Relaxed surfaces of TaNiB2 (I41/amd)

Miller indices refer to the conventional cell with roughly a = 3.3 Å, c = 28.2 Å. A slab's termination, or an adsorbate's site, needn't be the most stable one. Unless it was free, the lattice is the bulk crystal's, which may come from another functional.

A (116) slab (40 B, 20 Ni and 20 Ta atoms), relaxed in r2SCAN:
80
Lattice="4.6252 0 0 0 15.7098 0 0 0 24.1473" pbc="T T F"
B 4.602 4.394 7.541
B 1.179 12.249 7.541
Ni 3.474 2.796 7.849
B 1.138 7.28 7.767
Ni 2.307 10.65 7.849
B 0.019 15.134 7.767
Ni 1.154 2.806 7.85
Ni 0.002 10.661 7.85
Ta 2.27 5.222 8.007
Ta 3.512 13.077 8.007
B 4.58 6.028 8.071
B 1.202 13.883 8.072
Ta 2.392 0.207 8.162
B 0.04 1.083 8.18
Ta 3.389 8.062 8.162
B 1.116 8.938 8.18
B 2.308 3.376 9.477
B 3.473 11.231 9.477
B 3.443 6.296 9.742
B 2.339 14.151 9.741
Ni 1.172 1.728 9.95
Ni 3.5 1.741 9.95
Ni 2.282 9.595 9.95
Ni 4.609 9.583 9.95
Ta 4.621 4.208 9.971
Ta 1.161 12.063 9.971
Ta 1.119 7.054 10.146
Ta 0.037 14.909 10.146
B 2.301 4.972 10.327
B 3.48 12.827 10.327
B 2.343 0.044 10.481
B 3.439 7.899 10.481
B 0.023 2.369 11.579
B 1.133 10.224 11.579
B 1.145 5.294 11.78
B 0.011 13.149 11.78
Ta 2.33 3.191 11.976
Ta 3.451 11.046 11.976
Ni 1.191 0.706 12.074
Ni 3.505 0.706 12.074
Ni 2.276 8.561 12.074
Ni 4.591 8.561 12.074
Ta 3.451 6.076 12.172
Ta 2.33 13.931 12.172
B 0.011 3.973 12.368
B 1.145 11.828 12.368
B 1.133 6.898 12.569
B 0.023 14.753 12.569
B 2.343 1.368 13.666
B 3.439 9.222 13.666
B 3.48 4.295 13.821
B 2.301 12.15 13.821
Ta 0.037 2.213 14.002
Ta 1.119 10.068 14.002
Ta 1.161 5.059 14.176
Ni 2.282 7.526 14.198
Ni 4.609 7.539 14.197
Ta 4.621 12.914 14.177
Ni 1.172 15.394 14.197
Ni 3.5 15.381 14.198
B 2.339 2.97 14.406
B 3.443 10.825 14.406
B 3.473 5.891 14.67
B 2.308 13.746 14.67
B 0.04 0.329 15.967
Ta 2.392 1.205 15.986
B 1.116 8.184 15.967
Ta 3.389 9.06 15.986
B 1.202 3.239 16.075
Ta 3.512 4.045 16.14
B 4.58 11.094 16.076
Ta 2.27 11.9 16.141
Ni 0.002 6.461 16.297
Ni 2.307 6.471 16.298
Ni 1.154 14.316 16.297
Ni 3.474 14.326 16.298
B 0.019 1.987 16.38
B 1.138 9.842 16.38
B 1.179 4.873 16.606
B 4.602 12.728 16.606

A (114) slab (40 B, 20 Ni and 20 Ta atoms), relaxed in r2SCAN:
80
Lattice="4.6252 0 0 2.3126 14.8344 0 0 0 26.1895" pbc="T T F"
B 2.263 6.507 7.577
Ta 4.532 7.237 7.97
Ni 1.157 4.915 8.101
Ni 3.443 4.923 8.109
B 2.281 8.076 8.154
B 2.315 1.584 8.476
B 5.799 13.546 8.631
B 2.337 3.272 8.653
Ta 4.691 2.438 8.759
B 3.509 0.403 8.962
Ta 3.511 14.433 8.985
Ni 2.315 12.022 9.154
Ni 4.627 12.03 9.16
B 5.741 8.734 9.283
B 4.603 5.72 9.659
Ta 3.436 9.432 9.693
B 5.75 10.415 9.805
Ta 2.282 6.579 10.051
Ni 1.165 4.164 10.338
Ni 3.459 4.152 10.338
B 4.601 7.406 10.267
B 4.643 0.893 10.56
B 3.474 12.806 10.699
Ta 2.342 1.691 10.866
B 4.64 2.574 11.088
Ta 5.782 13.705 11.066
B 3.473 14.499 11.32
Ni 2.293 11.241 11.368
Ni 4.614 11.235 11.378
B 3.457 7.956 11.59
Ta 5.773 8.768 11.837
B 2.311 5.013 11.885
B 3.452 9.654 12.104
Ta 4.612 5.884 12.157
B 2.308 6.705 12.441
Ni 1.171 3.448 12.585
Ni 3.485 3.454 12.582
B 2.321 0.177 12.717
B 5.769 12.082 12.893
Ta 4.639 0.998 13.001
Ta 3.454 12.962 13.189
B 2.324 1.878 13.296
B 5.772 13.782 13.472
Ni 2.298 10.512 13.605
Ni 4.608 10.506 13.607
B 1.16 7.255 13.748
Ta 3.482 8.076 14.032
B 4.642 4.306 14.085
B 5.783 8.946 14.304
Ta 2.321 5.191 14.352
B 4.637 6.004 14.6
Ni 1.176 2.719 14.821
Ni 3.48 2.725 14.812
B 2.308 14.295 14.869
Ta 2.311 0.255 15.123
B 3.454 11.386 15.101
Ta 5.752 12.269 15.323
B 4.62 1.154 15.49
B 3.451 13.067 15.629
B 3.493 6.554 15.922
Ni 2.304 9.796 15.851
Ni 4.634 9.807 15.851
Ta 1.186 7.381 16.138
B 2.344 3.545 16.384
Ta 4.658 4.527 16.496
B 3.491 8.24 16.53
B 2.353 5.226 16.906
Ni 1.154 1.937 17.035
Ni 3.467 1.93 17.029
B 4.585 13.557 17.228
Ta 2.271 14.361 17.205
Ta 3.402 11.522 17.43
B 5.757 10.688 17.537
B 2.295 0.413 17.559
B 5.779 12.376 17.714
B 1.187 5.884 18.035
Ni 2.311 9.045 18.088
Ni 4.651 9.037 18.081
Ta 3.561 6.723 18.22
B 1.205 7.453 18.613

A (118) slab (48 B, 24 Ni and 24 Ta atoms, net moment 1.2 μB), relaxed in r2SCAN with the first 35 atoms held:
96
Lattice="4.6252 0 0 2.3126 16.8593 0 0 0 26.5201" pbc="T T F"
B 5.781 9.901 11.329
Ta 2.313 12.02 11.337
B 4.625 16.205 11.317
Ni 3.469 14.504 11.583
Ni 5.781 14.504 11.583
Ta 4.625 0.128 11.83
B 3.469 2.247 11.838
B 4.625 12.802 11.85
B 2.313 0.837 12.296
Ta 1.156 2.956 12.303
B 3.469 7.141 12.283
Ni 2.313 5.44 12.55
Ni 4.625 5.44 12.55
B 3.469 3.738 12.817
Ta 1.156 7.923 12.797
B 2.313 10.042 12.805
B 3.469 8.632 13.262
Ta 4.625 10.751 13.27
B 2.313 14.936 13.25
Ni 3.469 13.235 13.517
Ni 5.781 13.235 13.517
B 1.156 0.978 13.771
B 2.313 11.534 13.783
Ta 4.625 15.718 13.764
Ta 3.469 1.687 14.237
B 1.156 5.872 14.217
B 2.313 16.428 14.229
Ni 2.313 4.171 14.484
Ni 4.625 4.171 14.484
Ta 3.469 6.654 14.73
B 4.625 8.773 14.738
B 1.156 2.47 14.75
B 1.156 7.363 15.196
Ta 2.313 9.482 15.203
B 4.625 13.667 15.184
B 2.261 1.938 7.523
Ni 1.122 0.358 7.672
Ni 3.449 0.384 7.676
Ta 4.565 2.715 8.118
B 3.438 4.747 8.11
B 4.625 15.742 8.06
B 2.257 3.466 8.278
B 3.48 9.667 8.499
Ta 1.08 5.475 8.61
Ni 4.607 8.046 8.622
Ni 2.302 8.059 8.624
B 3.422 6.327 8.749
B 2.311 12.494 9.044
Ta 5.814 10.43 9.055
B 3.505 11.222 9.218
B 4.606 0.622 9.345
Ta 4.682 13.237 9.528
Ni 3.466 15.734 9.586
Ni 5.807 15.73 9.573
B 2.338 14.028 9.798
Ta 2.294 1.398 9.951
B 1.141 3.503 9.951
B 1.157 8.418 10.309
B 4.609 2.095 10.375
Ta 3.445 4.2 10.443
Ni 2.306 6.734 10.584
Ni 4.604 6.742 10.582
B 1.141 4.996 10.888
Ta 3.473 9.176 10.899
B 4.626 11.294 10.906
Ni 3.469 11.943 15.494
Ni 5.799 11.931 15.486
Ta 2.331 14.483 15.633
B 5.791 16.582 15.693
B 4.625 10.257 15.776
Ta 1.162 0.443 16.129
B 3.45 4.612 16.141
B 4.637 15.183 16.124
Ni 2.292 2.879 16.457
Ni 4.619 2.894 16.466
Ta 1.137 5.414 16.582
B 2.309 7.516 16.605
B 3.477 1.205 16.725
B 3.456 6.121 17.057
Ta 4.617 8.215 17.123
B 2.349 12.378 17.347
Ni 3.477 10.628 17.453
Ni 5.798 10.645 17.459
Ta 4.7 13.243 17.466
B 2.299 8.955 17.649
B 3.51 15.261 17.786
B 2.328 13.974 17.96
Ta 5.823 16.06 17.965
B 1.103 3.348 18.304
Ni 2.298 1.59 18.413
Ni 4.622 1.581 18.42
Ta 3.376 4.196 18.426
B 3.481 16.819 18.525
B 4.559 6.273 18.584
Ta 2.232 6.964 18.814
B 1.094 4.974 18.911

A (110) slab (40 B, 20 Ni and 20 Ta atoms), relaxed in r2SCAN:
80
Lattice="4.6252 0 0 -2.3126 14.0949 0 0 0 27.6192" pbc="T T F"
B 2.264 8.424 7.565
B 2.289 10.093 7.635
Ta -0.081 9.241 7.722
B 1.119 11.088 8.457
Ni 1.16 7.065 8.553
Ni 3.444 7.083 8.557
B 1.123 12.779 8.692
Ta -1.189 11.816 8.756
B 2.342 5.669 9.576
Ni 2.302 14.049 9.658
Ni -0.012 14.061 9.663
B -0.022 8.309 9.79
B 2.325 4.01 9.929
Ta 0.075 4.909 9.931
Ta 2.285 9.248 9.905
B -0.024 10.092 9.868
B 3.496 1.289 10.768
B 3.512 3.058 10.795
Ni 1.166 7.039 10.906
Ni 3.46 7.027 10.914
B -1.164 12.832 10.887
Ta 1.195 2.241 10.956
B -1.168 11.03 10.957
Ta 1.153 11.865 10.964
Ni 0.007 0.014 12.011
Ni 2.33 0.012 12.008
B 0.019 3.989 12.113
B 0.015 5.755 12.108
B 2.312 8.321 12.126
Ta -0.012 9.233 12.125
B 2.306 10.105 12.138
Ta 2.345 4.853 12.166
B 1.171 1.292 13.187
Ta 3.477 2.213 13.198
B 1.164 3.062 13.21
B 1.163 11.035 13.226
Ta -1.141 11.901 13.211
B 1.168 12.826 13.2
Ni -1.142 7.057 13.264
Ni 1.168 7.052 13.262
Ni 0.014 0.009 14.355
Ni 2.324 0.005 14.357
B 2.32 3.987 14.393
Ta 0.015 4.854 14.408
B 2.324 5.778 14.419
B 0.014 8.339 14.432
Ta 2.321 9.261 14.421
B 0.008 10.11 14.409
B 3.468 1.274 15.493
Ta 1.144 2.186 15.494
B 3.463 3.057 15.481
B -1.137 11.036 15.506
Ta 1.188 11.9 15.453
B -1.141 12.802 15.511
Ni -1.149 7.061 15.608
Ni 1.174 7.06 15.611
B -0.011 3.982 16.663
Ta 2.31 4.818 16.655
B -0.007 5.784 16.732
Ta 0.039 9.288 16.664
Ni 0.01 14.086 16.713
Ni 2.304 14.075 16.705
B 2.356 10.106 16.824
B 2.339 8.337 16.851
Ta 3.441 2.201 17.714
B 1.169 11.058 17.69
Ta -1.081 11.956 17.688
B 1.134 1.262 17.829
B 1.132 3.044 17.75
Ni 1.144 7.013 17.956
Ni 3.459 7.002 17.962
B 1.186 12.717 18.044
Ta -0.031 4.769 18.863
B 2.28 5.732 18.927
Ni 2.316 0.018 19.066
Ni 4.601 0.036 19.063
B 2.275 4.041 19.162
Ta 1.075 2.194 19.897
B 3.446 3.046 19.984
B 3.42 1.377 20.054
